Relaxed structures from a DFT study of MoCl2 adsorbed on Mo/Si-terminated tetragonal MoSi2(110)

They can include metastable forms and reference structures, such as a clean host or a free molecule. Learned potentials proposed many of the starting structures, and made any amorphous part.

A slab (Cl2Mo29Si56, net moment 1 μB), relaxed in rev-vdW-DF2 with the first 42 atoms held:
87
Lattice="12.0174 0 0 -6.0044 10.4182 0 0 0 22.5" pbc="T T F"
Si 10.746 0.245 6
Mo 8.155 0.744 6
Si 5.564 1.243 6
Si 3.021 1.733 6
Mo 0.43 2.232 6
Si 9.857 2.732 6
Si 7.314 3.222 6
Mo 4.723 3.721 6
Si 2.132 4.22 6
Si -0.411 4.71 6
Mo -3.002 5.209 6
Si 6.424 5.708 6
Si 3.881 6.198 6
Mo 1.29 6.697 6
Si -1.301 7.197 6
Si -3.844 7.686 6
Mo 5.583 8.186 6
Si 2.992 8.685 6
Si 0.449 9.175 6
Mo -2.142 9.674 6
Si -4.733 10.173 6
Mo 0 0 8.274
Si 9.426 0.499 8.274
Si 6.884 0.989 8.274
Mo 4.293 1.488 8.274
Si 1.702 1.988 8.274
Si -0.841 2.477 8.274
Mo 8.585 2.977 8.274
Si 5.994 3.476 8.274
Si 3.451 3.966 8.274
Mo 0.86 4.465 8.274
Si -1.731 4.964 8.274
Si 7.744 5.454 8.274
Mo 5.153 5.953 8.274
Si 2.562 6.452 8.274
Si 0.019 6.942 8.274
Mo -2.572 7.441 8.274
Si 6.854 7.941 8.274
Si 4.312 8.431 8.274
Mo 1.721 8.93 8.274
Si -0.871 9.429 8.274
Si -3.413 9.919 8.274
Mo 8.159 0.75 10.521
Mo 0.427 2.238 10.509
Mo 1.294 6.692 10.509
Mo 5.58 8.18 10.52
Mo -2.142 9.674 10.496
Si 10.743 0.245 10.557
Si 5.563 1.236 10.559
Si 3.012 1.727 10.553
Si 9.851 2.732 10.574
Si 7.308 3.224 10.616
Mo 4.727 3.732 10.556
Si 2.134 4.22 10.563
Si -0.413 4.71 10.563
Mo 9.01 5.198 10.556
Si 6.43 5.706 10.617
Si 3.887 6.198 10.573
Si -1.291 7.203 10.553
Si -3.843 7.694 10.558
Si 2.995 8.685 10.557
Si 0.448 9.169 10.559
Si -4.732 10.179 10.559
Mo 12.005 0.004 12.705
Mo 4.262 1.443 12.696
Mo 0.86 4.465 12.709
Mo -2.541 7.487 12.696
Mo 1.733 8.926 12.705
Si 9.419 0.503 12.807
Si 6.888 0.917 12.811
Si 1.663 1.981 12.817
Si -0.834 2.462 12.798
Mo 8.577 2.947 12.811
Si 3.406 3.905 12.821
Si -1.686 5.024 12.822
Mo 5.161 5.983 12.812
Si 2.555 6.469 12.798
Si 0.058 6.949 12.817
Si 6.85 8.013 12.81
Si 4.32 8.427 12.807
Si -0.882 9.442 12.809
Si -3.401 9.906 12.809
Si 5.893 3.308 12.906
Si 7.848 5.621 12.911
Mo 6.859 4.47 14.71
Cl 8.639 3.039 15.369
Cl 5.079 5.899 15.373

A slab (Cl2Mo29Si56, net moment 0.5 μB), relaxed in rev-vdW-DF2 with the first 42 atoms held:
87
Lattice="12.0174 0 0 -6.0044 10.4182 0 0 0 22.5" pbc="T T F"
Si 10.746 0.245 6
Mo 8.155 0.744 6
Si 5.564 1.243 6
Si 3.021 1.733 6
Mo 0.43 2.232 6
Si 9.857 2.732 6
Si 7.314 3.222 6
Mo 4.723 3.721 6
Si 2.132 4.22 6
Si -0.411 4.71 6
Mo -3.002 5.209 6
Si 6.424 5.708 6
Si 3.881 6.198 6
Mo 1.29 6.697 6
Si -1.301 7.197 6
Si -3.844 7.686 6
Mo 5.583 8.186 6
Si 2.992 8.685 6
Si 0.449 9.175 6
Mo -2.142 9.674 6
Si -4.733 10.173 6
Mo 0 0 8.274
Si 9.426 0.499 8.274
Si 6.884 0.989 8.274
Mo 4.293 1.488 8.274
Si 1.702 1.988 8.274
Si -0.841 2.477 8.274
Mo 8.585 2.977 8.274
Si 5.994 3.476 8.274
Si 3.451 3.966 8.274
Mo 0.86 4.465 8.274
Si -1.731 4.964 8.274
Si 7.744 5.454 8.274
Mo 5.153 5.953 8.274
Si 2.562 6.452 8.274
Si 0.019 6.942 8.274
Mo -2.572 7.441 8.274
Si 6.854 7.941 8.274
Si 4.312 8.431 8.274
Mo 1.721 8.93 8.274
Si -0.871 9.429 8.274
Si -3.413 9.919 8.274
Mo 8.159 0.742 10.51
Mo 0.428 2.231 10.509
Mo -3.001 5.21 10.509
Mo 1.286 6.7 10.51
Mo 5.581 8.181 10.515
Mo -2.14 9.679 10.515
Si 10.744 0.243 10.564
Si 5.563 1.246 10.591
Si 3.022 1.737 10.592
Si 9.869 2.728 10.559
Si 7.319 3.22 10.559
Mo 4.723 3.721 10.572
Si 2.126 4.221 10.559
Si -0.424 4.713 10.559
Si 6.423 5.705 10.592
Si 3.882 6.195 10.591
Si -1.299 7.198 10.564
Si -3.849 7.686 10.56
Si 2.995 8.682 10.563
Si 0.445 9.178 10.563
Si -4.728 10.173 10.56
Mo 8.605 2.97 12.696
Mo 0.84 4.471 12.697
Mo -2.572 7.461 12.704
Mo 1.72 8.93 12.707
Mo 6.012 10.399 12.704
Si 9.413 0.499 12.827
Si 6.95 0.961 12.815
Mo 4.291 1.481 12.812
Si 1.626 1.981 12.82
Si -0.815 2.469 12.84
Si -1.758 4.973 12.839
Si 7.819 5.46 12.82
Mo 5.154 5.961 12.812
Si 2.495 6.48 12.815
Si 0.032 6.943 12.827
Si 6.828 7.961 12.808
Si 4.339 8.436 12.805
Si -0.898 9.424 12.805
Si -3.388 9.898 12.809
Si 6.112 3.454 12.88
Si 3.333 3.987 12.881
Mo 4.723 3.721 14.786
Cl 4.321 1.472 15.385
Cl 5.124 5.97 15.386
